Relaxed crystal structures

K3FeF6 (R-3), relaxed in r2SCAN+U:
{"group": "R-3", "cell": {"a": 6.285, "c": 14.553}, "sites": [["Fe", "3a", 0, 0, 0], ["K", "3b", 0, 0, 0.5], ["K", "6c", 0, 0, 0.2394], ["F", "18f", 0.2218, 0.2748, 0.0773]]}

FeF3 (R-3), relaxed in HSE06:
{"group": "R-3", "cell": {"a": 5.305, "c": 15.97}, "sites": [["Fe", "6c", 0, 0, 0.333], ["F", "18f", 0.3863, -0.0006, 0.065]]}

FeF3 (P63/mcm), relaxed in r2SCAN+U:
{"group": "P6_3/mcm", "cell": {"a": 4.924, "c": 5.382}, "sites": [["Fe", "2b", 0, 0, 0], ["F", "6g", 0.2906, 0, 0.25]]}

KFe2F6 (Imm2), relaxed in r2SCAN+U:
{"group": "Imm2", "cell": {"a": 5.586, "b": 5.696, "c": 8.047}, "sites": [["K", "2a", 0, 0, 0], ["Fe", "2b", 0, 0.5, 0.2464], ["Fe", "2b", 0, 0.5, 0.7467], ["F", "2b", 0, 0.5, 0.0065], ["F", "2b", 0, 0.5, 0.4871], ["F", "8e", 0.2464, 0.2586, 0.2474]]}

K2FeF5 (P4/mmm), relaxed in r2SCAN+U:
{"group": "P4/mmm", "cell": {"a": 5.95, "c": 3.913}, "sites": [["Fe", "1a", 0, 0, 0], ["F", "1b", 0, 0, 0.5], ["F", "4j", 0.2273, 0.2273, 0], ["K", "2e", 0, 0.5, 0.5]]}

KFeF5 (P4/mmm), relaxed in r2SCAN+U:
{"group": "P4/mmm", "cell": {"a": 5.304, "c": 3.939}, "sites": [["Fe", "1a", 0, 0, 0], ["F", "1b", 0, 0, 0.5], ["F", "4j", 0.2368, 0.2368, 0], ["K", "1d", 0.5, 0.5, 0.5]]}

FeF4 (P-421m), relaxed in r2SCAN+U:
{"group": "P-42_1m", "cell": {"a": 4.72, "c": 5.557}, "sites": [["Fe", "2c", 0, 0.5, 0.1297], ["F", "4e", 0.1838, 0.6838, 0.3446], ["F", "4e", 0.1919, 0.6919, 0.8943]]}

FeF4 (P21/c), relaxed in r2SCAN:
{"group": "P2_1/c", "cell": {"a": 5.388, "b": 4.917, "c": 5.321, "beta": 117.68}, "sites": [["Fe", "2a", 0, 0, 0], ["F", "4e", 0.1175, 0.1975, 0.3342], ["F", "4e", 0.3264, 0.8628, 0.1287]]}
